Relaxed structures from a DFT study of a free-standing 0.61 nm diameter [100] nanowire of NiSi2 (Fm-3m); 12 atoms per repeat

They can include metastable forms, forms that only their symmetry keeps from distorting, and reference structures, such as a clean host or a free molecule. Many lattices were held, and may come from another functional.

A wire (4 Ni and 8 Si atoms), relaxed in PBEsol:
12
Lattice="5.3831 0 0 0 16.4 0 0 -8.2 14.2028" pbc="T F F"
Ni 2.693 5.644 5.11
Si 1.198 4.025 5.329
Si 4.192 4.029 5.332
Si 1.2 6.216 6.636
Si 4.174 6.215 6.651
Si 1.198 2.328 7.022
Si 4.192 2.331 7.026
Ni 0.004 4.411 7.413
Ni 2.688 4.621 7.624
Ni 2.693 2.105 8.641
Si 1.2 3.63 9.216
Si 4.174 3.645 9.215

A wire (4 Ni and 8 Si atoms, spin-polarized), relaxed in r2SCAN:
12
Lattice="5.3831 0 0 0 16.4 0 0 -8.2 14.2028" pbc="T F F"
Ni 2.693 5.629 5.136
Si 1.184 4.016 5.329
Si 4.204 4.019 5.331
Si 1.186 6.207 6.626
Si 4.191 6.206 6.637
Si 1.184 2.328 7.013
Si 4.204 2.33 7.015
Ni 0.003 4.416 7.418
Ni 2.687 4.666 7.67
Ni 2.693 2.133 8.625
Si 1.186 3.62 9.208
Si 4.191 3.631 9.207
